Relaxed structures: CuCr5Se8

In CuCr5Se8, every Cr atom was replaced by Al or Fe. Each began in the structure of CuCr5Se8, and the atoms and the lattice relaxed within its symmetry.

CuCr5Se8 (F-43m), spin-polarized, relaxed in PBEsol (GPAW):
{"group": "F-43m", "cell": {"a": 10.332}, "sites": [["Cr", "4d", 0.25, 0.25, 0.75], ["Cr", "16e", 0.1277, 0.1277, 0.3723], ["Cu", "4a", 0, 0, 0], ["Se", "16e", 0.116, 0.116, 0.616], ["Se", "16e", 0.1324, 0.1324, 0.1324]]}

CuAl5Se8 (F-43m), relaxed in PBEsol (GPAW):
{"group": "F-43m", "cell": {"a": 10.512}, "sites": [["Al", "4c", 0.25, 0.25, 0.25], ["Al", "16e", 0.1319, 0.1319, 0.6319], ["Cu", "4a", 0, 0, 0], ["Se", "16e", 0.1159, 0.1159, 0.3841], ["Se", "16e", 0.1306, 0.1306, 0.8694]]}

CuAl5Se8 (F-43m), held on the lattice of CuCr5Se8, relaxed in PBEsol (GPAW):
{"group": "F-43m", "cell": {"a": 10.332}, "sites": [["Al", "4c", 0.25, 0.25, 0.25], ["Al", "16e", 0.1316, 0.1316, 0.6316], ["Cu", "4a", 0, 0, 0], ["Se", "16e", 0.1162, 0.1162, 0.3838], ["Se", "16e", 0.13, 0.13, 0.87]]}

CuAl5Se8 (F-43m), held on the lattice of CuCr5Se8, relaxed in r2SCAN (VASP):
{"group": "F-43m", "cell": {"a": 10.486}, "sites": [["Al", "4c", 0.25, 0.25, 0.25], ["Al", "16e", 0.1319, 0.1319, 0.6319], ["Cu", "4a", 0, 0, 0], ["Se", "16e", 0.1165, 0.1165, 0.3835], ["Se", "16e", 0.131, 0.131, 0.869]]}
